Relaxed surfaces of YNdAl2O6 (P21/m)

Miller indices refer to the conventional cell with roughly a = 5.3 Å, b = 7.4 Å, c = 5.2 Å, beta = 90.2°. A slab's termination, or an adsorbate's site, needn't be the most stable one. Unless it was free, the lattice is the bulk crystal's, which may come from another functional.

A (12-1) slab (16 Al, 8 Nd, 48 O and 8 Y atoms), relaxed in r2SCAN:
80
Lattice="7.4391 0 0 0.0505 10.5874 0 0 0 25.7078" pbc="T T F"
O 1.972 2.198 7.942
O 5.739 5.624 7.919
O 1.859 7.535 7.919
O 5.396 0.308 7.959
O 7.411 9.184 8.664
Nd 7.343 1.255 8.804
Nd 3.746 6.572 8.788
Y 7.45 6.685 8.81
Y 3.625 1.185 8.94
O 7.405 3.672 8.863
O 3.694 4.155 8.889
Al 1.866 3.689 8.953
Al 5.606 4.134 8.95
Al 1.789 9.014 8.978
O 3.7 9.205 9.018
Al 5.6 9.413 8.994
O 1.727 0.117 9.874
O 5.34 2.42 9.894
O 1.606 5.403 9.886
O 5.706 7.716 9.902
O 2.063 2.805 10.533
O 5.686 5.029 10.527
O 1.644 8.099 10.543
O 5.773 10.313 10.551
O 3.694 6.526 11.217
Y 3.795 4.024 11.405
O 3.674 0.981 11.534
Al 1.821 1.233 11.516
Al 5.537 1.295 11.518
O 7.404 1.532 11.496
Nd 0.097 3.936 11.496
Al 1.849 6.536 11.535
Al 5.545 6.584 11.528
Y 7.333 9.12 11.643
Nd 3.611 9.166 11.554
O 7.418 6.579 11.777
O 5.296 2.831 12.596
O 2.062 4.976 12.588
O 5.469 8.136 12.586
O 1.618 10.264 12.58
O 5.771 0.195 13.128
O 1.92 2.322 13.122
O 5.327 5.483 13.12
O 2.092 7.627 13.112
O 7.41 3.879 13.931
Y 0.055 1.338 14.065
Nd 3.778 1.292 14.154
Al 1.844 3.874 14.18
Al 5.54 3.922 14.172
Nd 7.292 6.522 14.211
O 7.424 8.926 14.212
Al 1.852 9.163 14.19
Al 5.568 9.226 14.191
O 3.715 9.477 14.174
Y 3.594 6.434 14.302
O 3.694 3.932 14.491
O 1.616 0.146 15.157
O 5.745 2.359 15.165
O 1.702 5.43 15.181
O 5.325 7.653 15.175
O 1.683 2.742 15.806
O 5.783 5.055 15.822
O 2.048 8.038 15.814
O 5.662 10.341 15.834
Al 1.788 1.045 16.713
O 3.689 1.253 16.69
Al 5.599 1.444 16.73
Al 1.783 6.324 16.758
O 3.694 6.303 16.819
Al 5.522 6.77 16.754
O 7.423 6.786 16.845
Y 3.764 9.273 16.768
Y 7.377 3.773 16.898
Nd 3.642 3.886 16.92
Nd 0.046 9.203 16.903
O 7.417 1.274 17.043
O 1.993 10.15 17.749
O 5.53 2.923 17.789
O 1.649 4.834 17.789
O 5.416 8.261 17.765

A (121) slab (16 Al, 8 Nd, 48 O and 8 Y atoms), relaxed in r2SCAN with the first 32 atoms held:
80
Lattice="7.5094 0 0 -0.0501 10.5377 0 0 0 25.8526" pbc="T T F"
O 0.007 3.939 11.206
Y 3.602 1.421 11.527
Nd 7.446 1.44 11.508
Al 1.89 3.973 11.609
Al 5.645 3.973 11.609
O -0.007 8.839 11.576
Al 1.865 9.242 11.609
Al 5.62 9.242 11.609
O 3.737 9.645 11.643
Y 0.178 6.526 11.692
Nd 3.843 6.507 11.71
O 3.772 4.008 12.012
O 1.684 2.484 12.749
O 5.926 5.504 12.717
O 5.996 0.128 12.824
O 2.096 7.751 12.751
O 1.564 5.193 13.029
O 5.875 2.837 13.104
O 5.414 8.107 13.102
O 1.583 10.355 13.136
O 3.787 1.313 13.841
Nd 3.667 9.352 14.142
Al 1.915 1.348 14.243
Al 5.67 1.348 14.243
O 3.772 6.214 14.21
Al 1.89 6.617 14.243
Al 5.645 6.617 14.243
Y 7.331 9.333 14.161
Nd 0.113 3.881 14.345
Y 3.958 3.9 14.326
O 0.007 7.02 14.277
O 0.043 1.383 14.646
O 5.647 3.021 7.969
O 1.672 4.9 8.006
O 5.591 8.305 7.998
O 1.857 10.148 8.014
O 3.727 6.492 8.673
Nd 3.736 4.025 8.765
O 3.825 1.111 8.904
Y 7.431 3.998 8.918
Al 1.923 1.098 9.024
Al 5.635 1.549 9.032
O 0.088 1.607 8.985
Al 1.905 6.392 9.046
Nd 0.037 9.135 8.971
Y 3.809 9.26 8.951
Al 5.531 6.821 9.051
O -0.029 6.641 9.161
O 5.477 5.126 9.985
O 2.082 8.082 9.976
O 5.805 10.427 9.996
O 2.202 2.765 10.087
O 5.318 7.812 10.52
O 1.753 0.217 10.584
O 5.393 2.458 10.584
O 2.025 5.478 10.581
O 2.166 2.863 15.268
O 5.807 5.104 15.268
O 2.191 8.047 15.332
O 5.485 10.381 15.272
O 5.357 2.556 15.766
O 2.082 0.196 15.867
O 1.704 5.432 15.857
O 5.428 7.777 15.876
O 0.029 9.218 16.691
Al 1.925 3.772 16.821
Al 5.636 4.223 16.829
Al 1.979 9.038 16.802
Al 5.604 9.467 16.807
Y 0.129 1.323 16.934
O 7.472 3.714 16.867
O 3.735 4.21 16.949
Y 3.701 6.598 16.901
Nd 7.472 6.724 16.882
Nd 3.824 1.296 17.088
O 3.783 9.366 17.179
O 5.887 0.421 17.847
O 5.652 5.711 17.839
O 1.913 2.3 17.884
O 1.919 7.554 17.855

A (100) slab (8 Al, 4 Nd, 24 O and 4 Y atoms), relaxed in r2SCAN with the first 16 atoms held:
40
Lattice="5.2673 0 0 0 7.4636 0 0 0 25.782" pbc="T T F"
Nd 2.52 1.866 11.385
O 0.258 5.598 11.421
Al 5.192 0 11.549
Al 5.192 3.732 11.549
O 4.859 1.866 11.677
Nd 2.598 5.598 11.712
O 1.383 0.25 12.719
O 1.383 3.482 12.719
O 4.044 4.041 13.063
O 4.044 7.155 13.063
Y 5.211 1.866 13.992
Al 2.534 0 14.2
O 2.942 1.866 14.211
Al 2.534 3.732 14.2
O 2.126 5.598 14.189
Y 5.124 5.598 14.408
O 4.294 3.845 7.979
O 4.294 7.351 7.979
Y 5.062 1.866 8.703
O 2.789 1.866 8.833
O 2.213 5.598 8.784
Al 2.748 3.788 8.952
Y 5.221 5.598 9.015
Al 2.748 7.407 8.952
O 1.097 0.268 9.944
O 1.097 3.464 9.944
O 3.707 3.931 10.475
O 3.707 7.265 10.475
O 1.004 0.303 15.243
O 1.004 3.429 15.243
O 3.672 3.975 15.78
O 3.672 7.221 15.78
Al 0.013 0.077 16.735
Nd 2.461 1.866 16.749
Al 0.013 3.655 16.735
O 0.083 5.598 16.761
O 4.794 1.866 16.969
Nd 2.408 5.598 17.174
O 1.449 0.091 17.847
O 1.449 3.641 17.847

A (120) slab (16 Al, 8 Nd, 48 O and 8 Y atoms), relaxed in r2SCAN with the first 27 atoms held:
80
Lattice="5.2673 0 0 -0.0999 12.9683 0 0 0 27.4676" pbc="T T F"
O 4.859 3.388 11.533
Nd 2.548 9.901 11.554
O 1.074 1.149 11.861
O 3.684 7.88 12.107
O 1.024 7.277 12.367
O 3.734 1.108 12.516
Y 5.211 5.281 12.865
Al 5.192 2.209 12.985
O 2.942 5.46 12.992
Al 5.143 8.693 12.985
O 2.076 11.927 12.979
Y 5.074 12.106 13.105
O 1.383 3.31 13.455
O 3.994 10.109 13.604
O 1.333 9.507 13.864
O 4.044 3.269 14.109
O 0.258 1.031 14.438
Nd 2.47 7.486 14.417
Al 2.534 4.377 14.511
Al 2.484 10.862 14.511
Nd 2.598 1.269 14.605
O 4.809 7.724 14.585
O 1.024 5.485 14.913
O 3.635 12.216 15.159
O 0.974 11.614 15.419
O 3.684 5.444 15.568
Y 5.161 9.617 15.917
O 2.19 1.081 7.416
O 3.021 7.619 7.48
Nd 2.52 12.067 8.265
Nd 2.497 5.702 8.4
Al 2.51 2.269 8.588
O 0.231 5.749 8.572
Al 2.517 8.773 8.617
O 4.786 12.173 8.572
O 1.234 9.941 8.707
O 3.646 3.58 8.914
O 1.04 2.95 9.323
O 3.852 9.619 9.402
Al 5.149 4.4 9.789
Al -0.049 10.824 9.803
Y 5.244 0.911 9.932
O 3.012 1.155 9.953
O 2.092 7.628 9.97
Y 5.111 7.6 10.056
O 1.386 11.997 10.362
O 3.916 5.725 10.564
O 1.31 5.197 10.872
O 4.006 11.897 11.087
O 0.251 9.658 11.348
Nd 2.517 3.249 11.393
Al 2.596 0.037 11.487
Al 2.504 6.515 11.479
Al 5.159 0.046 16.007
Al 5.177 6.533 16.003
O 2.111 3.277 16.066
Y 5.137 3.397 16.078
O 2.932 9.795 16.124
O 1.328 7.675 16.481
O 4.027 1.465 16.592
O 1.297 0.894 16.965
O 4.026 7.55 17.181
O 0.306 5.313 17.422
O 4.672 11.954 17.517
Nd 2.351 11.905 17.622
Al 2.55 2.195 17.71
Nd 2.621 5.583 17.703
Al 2.521 8.692 17.682
O 1.052 9.822 18.031
O 3.744 3.527 18.17
O 1.045 3.011 18.704
Al 5.09 10.811 18.839
O 3.034 0.905 18.936
Y 5.177 0.936 18.914
Al 5.134 4.321 18.881
O 3.776 9.66 18.853
O 2.028 7.45 18.984
Y 5.155 7.609 19.103
O 0.587 12.055 19.745
O 4.592 5.671 19.802

A (010) slab (16 Al, 8 Nd, 48 O and 8 Y atoms), relaxed in r2SCAN:
80
Lattice="7.4391 0 0 0.0505 7.5093 0 0 0 30.4472" pbc="T T F"
O 7.347 2.095 7.484
O 3.627 1.672 7.769
Al 1.625 1.586 7.886
Al 5.497 2.114 7.853
O 5.29 3.787 8.182
O 1.538 7.425 8.229
O 5.754 1.472 9.522
O 1.699 2.344 9.516
Nd 7.224 3.851 9.495
Nd 3.581 7.295 9.488
Y 3.636 3.61 9.648
O 2.198 5.241 9.644
O 5.637 6.04 9.633
Y 7.391 7.407 9.771
O 5.368 3.739 11.139
O 3.71 1.602 11.153
O 1.695 7.503 11.181
O 0.071 5.408 11.284
Al 1.877 1.884 11.445
Al 5.567 1.868 11.446
Al 1.933 5.582 11.461
Al 5.64 5.663 11.469
O 7.445 2.099 11.565
O 3.793 5.84 11.695
O 5.867 0.028 11.845
O 2.184 3.716 11.84
Nd 3.844 0.085 13.314
O 1.963 1.533 13.325
O 5.291 2.177 13.313
Nd 0.179 3.806 13.306
O 5.776 5.302 13.334
O 1.659 5.891 13.34
Y 0.137 0.11 13.365
Y 3.878 3.953 13.363
O 5.842 0.002 14.891
O 2.153 3.742 14.899
O 7.442 2.084 14.965
O 3.773 5.851 14.968
Al 1.861 1.864 15.196
Al 5.583 1.877 15.185
Al 1.909 5.615 15.21
Al 5.63 5.629 15.198
O 3.718 1.641 15.427
O 0.049 5.409 15.43
O 5.338 3.75 15.495
O 1.649 7.491 15.503
Y 3.613 3.539 17.031
Y 7.354 7.383 17.029
O 5.832 1.601 17.054
O 1.715 2.19 17.06
Nd 7.312 3.687 17.088
O 2.2 5.315 17.081
O 5.528 5.959 17.069
Nd 3.647 7.407 17.08
O 1.624 7.465 18.549
O 5.307 3.777 18.554
O 3.698 1.653 18.699
O 0.046 5.393 18.83
Al 1.851 1.829 18.925
Al 5.558 1.911 18.933
Al 1.924 5.624 18.949
Al 5.614 5.608 18.949
O 7.42 2.085 19.11
O 3.781 5.89 19.241
O 5.847 7.498 19.213
O 2.123 3.754 19.255
Y 0.1 0.086 20.623
O 5.293 2.252 20.75
Y 3.855 3.882 20.746
O 1.854 1.452 20.761
Nd 3.91 0.197 20.906
Nd 0.267 3.641 20.899
O 5.792 5.148 20.878
O 1.737 6.02 20.872
O 5.953 0.067 22.165
O 2.201 3.705 22.213
Al 1.994 5.379 22.541
Al 5.866 5.906 22.508
O 3.864 5.82 22.625
O 0.144 5.397 22.911

A (12-1) slab (24 Al, 12 Nd, 72 O and 12 Y atoms), relaxed in r2SCAN with the first 48 atoms held:
120
Lattice="7.4391 0 0 0.0505 10.5874 0 0 0 31.0014" pbc="T T F"
O 2.095 5.014 12.632
O 5.424 8.108 12.623
O 1.599 10.303 12.637
O 5.248 2.783 12.654
O 5.79 0.156 13.071
O 1.964 2.35 13.085
O 5.293 5.445 13.075
O 2.141 7.675 13.054
O 7.404 3.876 13.846
Nd 3.813 1.312 14.116
Y 0.067 1.377 14.052
Al 1.822 3.898 14.177
Al 5.541 3.898 14.177
Nd 7.27 6.483 14.239
O 7.424 8.86 14.154
Al 1.847 9.191 14.177
Al 5.567 9.191 14.177
O 3.71 9.522 14.201
Y 3.576 6.419 14.302
O 3.679 3.919 14.509
O 1.503 0.12 15.301
O 5.79 2.351 15.279
O 1.679 5.445 15.27
O 5.293 7.64 15.284
O 1.548 2.782 15.722
O 5.835 5.012 15.7
O 2.095 8.08 15.717
O 5.709 10.275 15.731
O 3.659 1.213 16.493
Y 3.812 9.301 16.699
Al 1.797 1.235 16.824
Al 5.516 1.235 16.824
O 3.679 6.197 16.801
Al 1.822 6.528 16.824
Al 5.541 6.528 16.824
O 7.404 6.859 16.848
Nd 0.118 9.237 16.763
Nd 3.525 3.82 16.885
Y 7.271 3.756 16.949
O 7.373 1.256 17.155
O 5.374 2.782 17.917
O 1.548 4.977 17.931
O 5.248 8.045 17.948
O 2.095 10.275 17.926
O 2.09 2.349 18.347
O 5.243 0.119 18.369
O 5.79 5.417 18.364
O 1.964 7.612 18.378
O 1.977 2.189 7.939
O 5.747 5.637 7.911
O 1.87 7.535 7.913
O 5.387 0.319 7.958
O 7.409 9.18 8.606
Nd 7.339 1.256 8.798
O 7.407 3.671 8.839
Nd 3.755 6.578 8.777
Y 7.455 6.7 8.797
Al 1.874 3.687 8.938
Al 5.609 4.142 8.938
O 3.696 4.165 8.871
Y 3.622 1.184 8.951
Al 1.779 9.019 8.97
O 3.701 9.211 9.03
Al 5.612 9.419 8.987
O 1.705 0.113 9.887
O 5.342 2.433 9.911
O 1.592 5.402 9.901
O 5.724 7.729 9.92
O 2.079 2.812 10.518
O 5.695 5.032 10.513
O 1.614 8.104 10.529
O 5.82 10.32 10.529
O 3.692 6.526 11.178
Y 3.805 4.032 11.417
O 3.676 0.955 11.493
Al 1.823 1.247 11.513
Al 5.548 1.284 11.508
O 7.408 1.57 11.507
Nd 0.119 3.96 11.466
Al 1.851 6.553 11.535
Al 5.538 6.576 11.529
Nd 3.6 9.161 11.548
Y 7.322 9.107 11.68
O 7.415 6.582 11.813
O 7.413 9.138 19.188
Y 0.066 6.612 19.321
Nd 7.219 1.172 19.536
O 7.369 3.562 19.494
Al 1.79 3.848 19.493
Al 5.515 3.885 19.488
O 3.662 4.177 19.508
Nd 3.788 6.559 19.453
Al 1.85 9.144 19.472
Al 5.537 9.166 19.467
Y 3.533 1.1 19.584
O 3.696 9.194 19.823
O 1.643 0.1 20.488
O 5.259 2.32 20.483
O 1.569 5.4 20.472
O 5.774 7.616 20.472
O 1.996 2.699 21.091
O 5.633 5.019 21.114
O 1.664 7.991 21.082
O 5.796 10.318 21.1
Y 3.716 3.948 22.05
Al 1.776 6.301 22.015
O 3.688 6.509 21.972
Al 5.61 6.701 22.031
Al 1.729 0.99 22.063
O 3.642 0.968 22.131
Al 5.464 1.446 22.064
O 7.37 1.461 22.162
Nd 7.438 3.877 22.203
Y 7.373 9.019 22.204
Nd 3.634 9.141 22.224
O 7.418 6.539 22.396
O 1.951 4.814 23.044
O 5.361 2.944 23.063
O 5.518 8.184 23.089
O 1.641 10.083 23.091
